Relaxed surfaces of Ni4Mg3O8 (R-3m)

Miller indices refer to the conventional cell with roughly a = 5.9 Å, c = 14.4 Å. A slab's termination, or an adsorbate's site, needn't be the most stable one. Unless it was free, the lattice is the bulk crystal's, which may come from another functional.

A (01-12) slab (12 Mg, 16 Ni and 32 O atoms), relaxed in r2SCAN+U with the first 16 atoms held:
60
Lattice="5.8924 0 0 0 11.7367 0 0 0 20.7527" pbc="T T F"
Mg 2.946 0.028 5.884
O 1.632 1.67 5.924
O 4.261 1.67 5.924
Ni 0 2.973 5.915
O 1.629 4.27 5.925
O 4.264 4.27 5.924
Mg 2.946 5.896 5.884
O 1.632 7.538 5.924
O 4.261 7.538 5.924
Ni 0 8.841 5.915
O 1.629 10.139 5.924
O 4.264 10.139 5.924
Ni 2.946 2.967 5.995
Ni 2.946 8.835 5.995
O 2.946 2.969 7.792
O 2.946 8.837 7.792
O 2.946 0.053 7.97
Mg 1.457 1.482 7.962
Mg 4.435 1.482 7.962
O 0 2.955 7.995
Ni 1.466 4.449 7.97
Ni 4.426 4.449 7.97
O 2.946 5.922 7.97
Mg 1.457 7.351 7.962
Mg 4.435 7.351 7.962
O 0 8.823 7.995
Ni 1.466 10.318 7.97
Ni 4.426 10.318 7.97
O 0 0.039 8.191
O 0 5.907 8.192
O 1.331 4.593 10.048
O 4.561 4.594 10.048
O 1.331 10.462 10.047
O 4.561 10.462 10.048
Ni 2.946 0.05 10.059
Ni 0 0.051 10.073
O 1.334 1.38 10.052
O 4.559 1.38 10.052
Mg 0 2.988 10.06
Ni 0 5.92 10.073
Ni 2.946 5.918 10.059
O 1.334 7.249 10.052
O 4.559 7.249 10.052
Mg 0 8.856 10.06
O 0 0.064 11.992
O 0 5.933 11.992
O 2.946 0.054 12.142
Ni 1.523 1.582 12.081
Ni 4.369 1.581 12.081
O 0 3.015 12.123
Mg 1.525 4.416 12.085
Mg 4.367 4.416 12.085
O 2.946 5.923 12.142
Ni 1.523 7.45 12.081
Ni 4.369 7.45 12.081
O 0 8.883 12.123
Mg 1.525 10.284 12.085
Mg 4.367 10.284 12.085
O 2.946 2.99 12.357
O 2.946 8.858 12.356

A (01-12) slab with H added as an adsorbate (1 H, 12 Mg, 16 Ni and 32 O atoms, net moment 3 μB), relaxed in r2SCAN+U with the first 16 atoms held:
61
Lattice="5.8924 0 0 0 11.7367 0 0 0 20.7527" pbc="T T F"
O 2.946 2.985 5.884
O 2.947 8.855 5.884
O 2.946 0.051 6.101
O 5.892 3.01 6.119
O 2.946 5.919 6.101
O 0 8.879 6.119
Ni 1.521 1.577 6.16
Ni 4.37 1.577 6.16
Mg 1.524 4.413 6.155
Mg 4.368 4.413 6.155
Ni 1.522 7.445 6.16
Ni 4.371 7.445 6.16
Mg 1.524 10.282 6.155
Mg 4.368 10.281 6.155
O 0 0.062 6.259
O 0 5.93 6.258
Ni 2.949 0.049 8.184
Ni 5.89 0.048 8.169
O 1.326 1.372 8.185
O 4.563 1.375 8.19
Mg 5.89 2.989 8.185
O 1.329 4.591 8.198
O 4.562 4.593 8.193
Ni 0.001 5.917 8.173
Ni 2.944 5.913 8.184
O 1.336 7.247 8.191
O 4.558 7.246 8.194
Mg 0.003 8.851 8.182
O 1.333 10.46 8.198
O 4.56 10.457 8.194
O 5.887 0.043 10.051
O 0.003 5.902 10.054
O 2.958 0.052 10.289
Mg 1.465 1.487 10.252
Mg 4.413 1.512 10.28
O 2.917 2.94 10.347
O 0.003 2.957 10.276
Ni 1.473 4.436 10.281
Ni 4.408 4.45 10.267
O 2.93 5.919 10.284
Mg 1.459 7.345 10.28
Mg 4.44 7.34 10.281
O 0.009 8.822 10.252
Ni 1.472 10.32 10.273
Ni 4.437 10.313 10.262
O 2.955 8.839 10.424
Ni 2.963 8.838 12.236
Ni 3.002 3.042 12.273
Ni 5.848 3.1 12.346
O 4.35 4.414 12.314
O 1.647 7.548 12.328
O 4.272 7.548 12.322
Ni 0.018 8.836 12.33
O 1.646 10.146 12.332
O 4.298 10.134 12.327
O 1.381 1.388 12.359
O 4.262 1.658 12.408
O 1.618 4.274 12.404
Mg 2.965 5.916 12.387
Mg 3.021 11.723 12.358
H 0.669 0.815 12.681

A (01-12) slab with H added as an adsorbate (1 H, 12 Mg, 16 Ni and 32 O atoms, net moment 1 μB), relaxed in r2SCAN+U with the first 16 atoms held:
61
Lattice="5.8924 0 0 0 11.7367 0 0 0 20.7527" pbc="T T F"
Mg 2.946 0.028 5.884
O 1.632 1.67 5.924
O 4.261 1.67 5.924
Ni 0 2.973 5.915
O 1.629 4.27 5.925
O 4.264 4.27 5.924
Mg 2.946 5.896 5.884
O 1.632 7.538 5.924
O 4.261 7.538 5.924
Ni 0 8.841 5.915
O 1.629 10.139 5.924
O 4.264 10.139 5.924
Ni 2.946 2.967 5.995
Ni 2.946 8.835 5.995
O 2.946 2.969 7.792
O 2.946 8.837 7.792
O 2.947 0.051 7.985
Mg 1.461 1.498 7.954
Mg 4.432 1.498 7.954
O 0 2.941 8.006
Ni 1.453 4.47 7.965
Ni 4.44 4.469 7.965
O 0 5.908 8.048
O 2.946 5.927 7.987
Mg 1.438 7.319 7.952
Mg 4.454 7.32 7.953
O 0 8.829 8.006
Ni 1.472 10.304 7.965
Ni 4.421 10.304 7.965
O 0 0.033 8.218
Ni 2.946 0.049 10.05
Ni 0 0.05 10.08
O 1.332 1.368 10.067
O 4.56 1.367 10.067
Mg 0 3.018 10.051
O 1.349 4.579 10.082
O 4.544 4.58 10.082
Ni 0.001 5.917 10.081
Ni 2.945 5.914 10.063
O 1.355 7.278 10.105
O 4.538 7.278 10.106
Mg 0 8.828 10.051
O 1.335 10.448 10.071
O 4.557 10.448 10.071
O 0 0.075 12.023
Ni 1.527 1.604 12.084
Ni 4.365 1.604 12.083
O 0 2.991 12.131
Mg 1.505 4.418 12.116
Mg 4.387 4.418 12.115
Ni 1.423 7.315 12.112
Ni 4.47 7.315 12.111
Mg 1.462 10.365 12.072
Mg 4.431 10.365 12.072
O 2.947 0.025 12.169
O 2.946 5.952 12.203
O 0 8.884 12.182
O -0.001 5.901 12.302
O 2.946 2.991 12.414
O 2.947 8.906 12.608
H 2.947 8.8 13.566

A (01-12) slab with H added as an adsorbate (1 H, 12 Mg, 16 Ni and 32 O atoms, net moment 3 μB), relaxed in r2SCAN+U with the first 16 atoms held:
61
Lattice="5.8924 0 0 0 11.7367 0 0 0 20.7527" pbc="T T F"
O 2.946 2.985 5.884
O 2.947 8.855 5.884
O 2.946 0.051 6.101
O 5.892 3.01 6.119
O 2.946 5.919 6.101
O 0 8.879 6.119
Ni 1.521 1.577 6.16
Ni 4.37 1.577 6.16
Mg 1.524 4.413 6.155
Mg 4.368 4.413 6.155
Ni 1.522 7.445 6.16
Ni 4.371 7.445 6.16
Mg 1.524 10.282 6.155
Mg 4.368 10.281 6.155
O 0 0.062 6.259
O 0 5.93 6.258
Ni 0.003 0.049 8.171
Ni 2.942 0.05 8.184
O 1.327 1.376 8.192
O 4.564 1.373 8.184
Mg 5.89 2.986 8.186
O 1.33 4.589 8.194
O 4.561 4.592 8.198
Ni 2.947 5.912 8.184
Ni 5.891 5.915 8.173
O 1.335 7.246 8.193
O 4.558 7.248 8.19
Mg 0.002 8.856 8.18
O 1.334 10.46 8.195
O 4.56 10.46 8.199
O 0.005 0.047 10.051
O 5.886 5.901 10.059
Mg 4.414 1.489 10.244
O 2.936 0.053 10.291
Mg 1.477 1.518 10.294
O 5.881 2.963 10.282
Ni 1.463 4.444 10.253
Ni 4.394 4.43 10.287
O 2.946 5.926 10.285
Mg 1.46 7.35 10.275
Mg 4.44 7.353 10.269
O 0.006 8.823 10.251
Ni 1.466 10.324 10.268
Ni 4.432 10.326 10.272
O 2.924 2.99 10.353
O 2.951 8.837 10.422
Ni 2.957 8.83 12.235
O 4.387 1.509 12.321
Ni 3.085 2.836 12.287
O 1.64 7.532 12.333
O 4.286 7.538 12.325
Ni 0.01 8.847 12.328
O 1.638 10.127 12.328
O 4.269 10.125 12.324
O 1.623 1.69 12.414
Ni 5.881 2.896 12.351
O 4.244 4.311 12.422
O 1.333 4.565 12.366
Mg 3.007 5.928 12.363
Mg 2.952 11.726 12.381
H 0.635 5.212 12.559

A (01-12) slab with H added as an adsorbate (1 H, 12 Mg, 16 Ni and 32 O atoms, net moment 3 μB), relaxed in r2SCAN+U with the first 16 atoms held:
61
Lattice="5.8924 0 0 0 11.7367 0 0 0 20.7527" pbc="T T F"
O 2.946 2.985 5.884
O 2.947 8.855 5.884
O 2.946 0.051 6.101
O 5.892 3.01 6.119
O 2.946 5.919 6.101
O 0 8.879 6.119
Ni 1.521 1.577 6.16
Ni 4.37 1.577 6.16
Mg 1.524 4.413 6.155
Mg 4.368 4.413 6.155
Ni 1.522 7.445 6.16
Ni 4.371 7.445 6.16
Mg 1.524 10.282 6.155
Mg 4.368 10.281 6.155
O 0 0.062 6.259
O 0 5.93 6.258
Ni 0 0.05 8.174
Ni 2.947 0.048 8.182
O 1.332 1.377 8.2
O 4.561 1.377 8.2
Mg 0 2.989 8.185
Ni 0.002 5.914 8.173
Ni 2.947 5.92 8.195
Mg 0 8.849 8.184
O 1.331 10.462 8.203
O 4.563 10.462 8.203
O 1.37 4.548 8.251
O 4.525 4.55 8.253
O 1.372 7.294 8.253
O 4.523 7.292 8.254
O 0.001 0.04 10.064
O 2.947 0.054 10.29
Mg 1.457 1.473 10.279
Mg 4.437 1.473 10.279
O 0.001 2.951 10.278
Ni 1.501 4.409 10.288
Ni 4.395 4.409 10.29
O 2.948 5.928 10.304
Mg 1.498 7.41 10.282
Mg 4.397 7.411 10.282
O 0.001 8.836 10.279
Ni 1.463 10.33 10.279
Ni 4.431 10.331 10.279
O 2.948 2.945 10.431
O 2.947 8.869 10.458
O 0.001 5.928 10.558
H 0.005 5.897 11.532
O 1.632 1.663 12.34
O 4.262 1.663 12.341
Ni 2.948 2.959 12.263
O 1.632 7.546 12.349
O 4.264 7.547 12.349
Ni 2.947 8.85 12.269
O 1.63 10.15 12.349
O 4.264 10.151 12.35
Mg 2.947 0.028 12.38
Ni 0.001 2.95 12.352
O 1.627 4.271 12.35
O 4.269 4.27 12.351
Mg 2.95 5.902 12.388
Ni 0.001 8.868 12.352

A (01-12) slab with H added as an adsorbate (1 H, 12 Mg, 16 Ni and 32 O atoms, net moment 1 μB), relaxed in r2SCAN+U with the first 16 atoms held:
61
Lattice="5.8924 0 0 0 11.7367 0 0 0 20.7527" pbc="T T F"
Mg 2.946 0.028 5.884
O 1.632 1.67 5.924
O 4.261 1.67 5.924
Ni 0 2.973 5.915
O 1.629 4.27 5.925
O 4.264 4.27 5.924
Mg 2.946 5.896 5.884
O 1.632 7.538 5.924
O 4.261 7.538 5.924
Ni 0 8.841 5.915
O 1.629 10.139 5.924
O 4.264 10.139 5.924
Ni 2.946 2.967 5.995
Ni 2.946 8.835 5.995
O 2.946 2.969 7.792
O 2.946 8.837 7.792
O 2.946 0.053 7.976
Mg 1.459 1.489 7.961
Mg 4.434 1.49 7.96
O 0 2.952 8.004
Ni 1.455 4.464 7.965
Ni 4.437 4.464 7.965
O 0 5.905 8.036
O 2.947 5.922 7.985
Mg 1.445 7.332 7.95
Mg 4.447 7.332 7.95
O 0 8.824 8.003
Ni 1.468 10.312 7.968
Ni 4.425 10.312 7.969
O 0 0.038 8.204
Ni 0.001 5.923 10.016
Ni 0 0.049 10.077
Ni 2.946 0.049 10.053
O 1.334 1.376 10.063
O 4.559 1.376 10.063
Mg 0 2.999 10.059
O 1.329 4.593 10.099
O 4.564 4.593 10.1
Ni 2.947 5.913 10.068
O 1.334 7.253 10.096
O 4.56 7.253 10.097
Mg 0 8.845 10.054
O 1.331 10.458 10.056
O 4.562 10.458 10.055
O 0 0.055 12.007
Ni 1.52 1.565 12.088
Ni 4.374 1.565 12.088
O 0.001 2.999 12.136
Mg 1.549 4.367 12.106
Mg 4.346 4.367 12.108
Ni 1.56 7.487 12.086
Ni 4.336 7.485 12.088
O 0.001 8.865 12.146
Mg 1.52 10.303 12.08
Mg 4.375 10.304 12.079
O 2.947 0.051 12.151
O 2.947 5.928 12.179
O 2.947 2.965 12.408
O 2.948 8.885 12.376
O 0.001 5.867 12.613
H 0.008 6.028 13.564

A (01-12) slab with H added as an adsorbate (1 H, 12 Mg, 16 Ni and 32 O atoms, net moment 1 μB), relaxed in r2SCAN+U with the first 16 atoms held:
61
Lattice="5.8924 0 0 0 11.7367 0 0 0 20.7527" pbc="T T F"
Mg 2.946 0.028 5.884
O 1.632 1.67 5.924
O 4.261 1.67 5.924
Ni 0 2.973 5.915
O 1.629 4.27 5.925
O 4.264 4.27 5.924
Mg 2.946 5.896 5.884
O 1.632 7.538 5.924
O 4.261 7.538 5.924
Ni 0 8.841 5.915
O 1.629 10.139 5.924
O 4.264 10.139 5.924
Ni 2.946 2.967 5.995
Ni 2.946 8.835 5.995
O 2.946 2.969 7.792
O 2.946 8.837 7.792
Mg 1.432 1.459 7.949
Mg 4.46 1.459 7.949
O 2.946 0.055 7.972
O 0 2.951 8.008
Ni 1.468 4.443 7.968
Ni 4.424 4.443 7.968
O 2.946 5.92 7.976
Mg 1.46 7.357 7.959
Mg 4.432 7.357 7.959
O 0 8.82 8.01
Ni 1.45 10.331 7.967
Ni 4.443 10.331 7.967
O 0 0.031 8.075
O 0 5.905 8.203
Ni 2.946 0.061 9.982
Mg 0 2.977 10.049
Ni 0 0.05 10.116
O 1.37 1.381 10.117
O 4.522 1.381 10.116
O 1.332 4.587 10.055
O 4.56 4.587 10.055
Ni 0 5.915 10.079
Ni 2.946 5.915 10.05
O 1.334 7.243 10.063
O 4.559 7.243 10.063
Mg 0 8.866 10.051
O 1.371 10.463 10.119
O 4.521 10.462 10.119
O 0 5.922 12.006
Ni 1.451 1.608 12.126
Ni 4.441 1.608 12.125
O 0 3.036 12.132
Mg 1.53 4.422 12.079
Mg 4.362 4.422 12.079
Ni 1.528 7.429 12.085
Ni 4.364 7.429 12.085
O 0 8.832 12.134
Mg 1.457 10.229 12.131
Mg 4.435 10.229 12.131
O 2.946 5.91 12.152
O 5.892 0.064 12.297
O 2.946 2.958 12.405
O 2.946 8.862 12.413
O 2.945 0.008 12.563
H 2.946 0.126 13.522

A (01-12) slab with H added as an adsorbate (1 H, 12 Mg, 16 Ni and 32 O atoms, net moment 1 μB), relaxed in r2SCAN+U with the first 16 atoms held:
61
Lattice="5.8924 0 0 0 11.7367 0 0 0 20.7527" pbc="T T F"
O 2.946 2.985 5.884
O 2.947 8.855 5.884
O 2.946 0.051 6.101
O 5.892 3.01 6.119
O 2.946 5.919 6.101
O 0 8.879 6.119
Ni 1.521 1.577 6.16
Ni 4.37 1.577 6.16
Mg 1.524 4.413 6.155
Mg 4.368 4.413 6.155
Ni 1.522 7.445 6.16
Ni 4.371 7.445 6.16
Mg 1.524 10.282 6.155
Mg 4.368 10.281 6.155
O 0 0.062 6.259
O 0 5.93 6.258
Ni 2.953 0.05 8.182
Ni 0.003 0.05 8.172
O 1.329 1.373 8.182
O 4.567 1.374 8.188
Mg 5.89 2.991 8.183
O 1.325 4.592 8.193
O 4.558 4.591 8.194
Ni 2.941 5.913 8.183
Ni 5.889 5.914 8.175
O 1.332 7.245 8.191
O 4.556 7.247 8.194
Mg 0.005 8.851 8.18
O 1.338 10.46 8.201
O 4.564 10.458 8.196
O 0.006 0.052 10.059
O 5.884 5.892 10.059
Mg 1.482 1.504 10.239
O 2.967 0.051 10.289
Mg 4.403 1.538 10.278
O 5.886 2.955 10.276
Ni 1.479 4.425 10.274
Ni 4.365 4.426 10.265
O 2.933 5.93 10.28
Mg 1.458 7.344 10.268
Mg 4.44 7.335 10.279
O 0.015 8.822 10.253
Ni 1.48 10.327 10.278
Ni 4.451 10.312 10.254
O 2.909 2.942 10.353
O 2.962 8.841 10.424
Ni 2.974 8.833 12.237
Ni 5.809 3.149 12.307
O 4.27 7.529 12.324
O 1.643 7.556 12.325
Ni 0.03 8.833 12.326
O 4.325 10.115 12.327
O 1.676 10.156 12.341
Mg 3.104 11.711 12.332
O 1.603 1.481 12.386
O 4.309 1.695 12.385
Ni 2.944 2.993 12.355
O 1.589 4.282 12.373
O 4.224 4.342 12.355
Mg 2.911 5.911 12.367
H 0.96 1.16 13.031

A (01-12) slab with H added as an adsorbate (1 H, 12 Mg, 16 Ni and 32 O atoms, net moment 1 μB), relaxed in r2SCAN+U with the first 16 atoms held:
61
Lattice="5.8924 0 0 0 11.7367 0 0 0 20.7527" pbc="T T F"
O 2.946 2.985 5.884
O 2.947 8.855 5.884
O 2.946 0.051 6.101
O 5.892 3.01 6.119
O 2.946 5.919 6.101
O 0 8.879 6.119
Ni 1.521 1.577 6.16
Ni 4.37 1.577 6.16
Mg 1.524 4.413 6.155
Mg 4.368 4.413 6.155
Ni 1.522 7.445 6.16
Ni 4.371 7.445 6.16
Mg 1.524 10.282 6.155
Mg 4.368 10.281 6.155
O 0 0.062 6.259
O 0 5.93 6.258
Ni 2.94 0.048 8.181
Ni 5.888 0.053 8.174
O 1.324 1.377 8.187
O 4.557 1.375 8.185
Mg 5.887 2.981 8.183
O 1.329 4.59 8.192
O 4.565 4.593 8.196
Ni 0.003 5.915 8.173
Ni 2.953 5.911 8.184
O 1.341 7.243 8.194
O 4.564 7.248 8.189
Mg 0.008 8.857 8.18
O 1.329 10.462 8.196
O 4.558 10.458 8.198
O 5.883 0.057 10.057
O 0.007 5.897 10.061
Ni 1.472 4.439 10.244
O 2.93 0.046 10.278
Mg 1.479 1.518 10.276
Mg 4.362 1.515 10.254
O 5.88 2.95 10.281
Ni 4.404 4.411 10.285
O 2.966 5.926 10.288
Mg 1.47 7.341 10.288
Mg 4.454 7.361 10.252
O 0.015 8.824 10.252
Ni 1.463 10.326 10.265
Ni 4.432 10.332 10.272
O 2.904 3.001 10.358
O 2.957 8.837 10.423
Ni 2.972 8.834 12.234
Ni 5.806 2.763 12.313
Mg 3.108 5.941 12.341
O 1.675 7.519 12.339
O 4.321 7.553 12.317
Ni 0.026 8.849 12.326
O 1.642 10.116 12.328
O 4.272 10.142 12.323
Mg 2.913 0.007 12.369
O 1.585 1.646 12.376
O 4.216 1.586 12.362
Ni 2.943 2.933 12.36
O 4.32 4.224 12.387
O 1.639 4.464 12.404
H 0.921 4.757 12.98

A (01-12) slab (12 Mg, 16 Ni and 32 O atoms), relaxed in r2SCAN+U with the first 16 atoms held:
60
Lattice="5.8924 0 0 0 11.7367 0 0 0 20.7527" pbc="T T F"
O 2.946 2.985 5.884
O 2.947 8.855 5.884
O 2.946 0.051 6.101
O 5.892 3.01 6.119
O 2.946 5.919 6.101
O 0 8.879 6.119
Ni 1.521 1.577 6.16
Ni 4.37 1.577 6.16
Mg 1.524 4.413 6.155
Mg 4.368 4.413 6.155
Ni 1.522 7.445 6.16
Ni 4.371 7.445 6.16
Mg 1.524 10.282 6.155
Mg 4.368 10.281 6.155
O 0 0.062 6.259
O 0 5.93 6.258
Ni 0 0.048 8.172
Ni 2.946 0.046 8.185
O 1.333 1.376 8.191
O 4.559 1.376 8.191
Mg 0 2.983 8.184
O 1.331 4.59 8.195
O 4.561 4.59 8.194
Ni 0 5.916 8.172
Ni 2.946 5.914 8.185
O 1.333 7.244 8.191
O 4.559 7.244 8.191
Mg 0 8.852 8.183
O 1.331 10.458 8.195
O 4.561 10.458 8.194
O 0 0.034 10.053
O 0 5.903 10.053
O 2.946 0.049 10.277
Mg 1.457 1.476 10.282
Mg 4.435 1.476 10.282
O 0 2.95 10.251
Ni 1.466 4.445 10.272
Ni 4.426 4.445 10.272
O 2.946 5.917 10.276
Mg 1.457 7.345 10.282
Mg 4.435 7.345 10.282
O 0 8.818 10.251
Ni 1.466 10.313 10.272
Ni 4.426 10.313 10.272
O 2.946 2.965 10.421
O 2.946 8.833 10.421
Ni 2.946 2.962 12.234
Ni 2.946 8.831 12.234
O 1.632 1.665 12.324
O 4.261 1.665 12.324
Ni 0 2.972 12.334
O 1.63 4.266 12.323
O 4.263 4.266 12.323
O 1.632 7.534 12.324
O 4.261 7.534 12.324
Ni 0 8.841 12.333
O 1.63 10.134 12.323
O 4.263 10.134 12.323
Mg 2.946 0.022 12.37
Mg 2.946 5.89 12.37
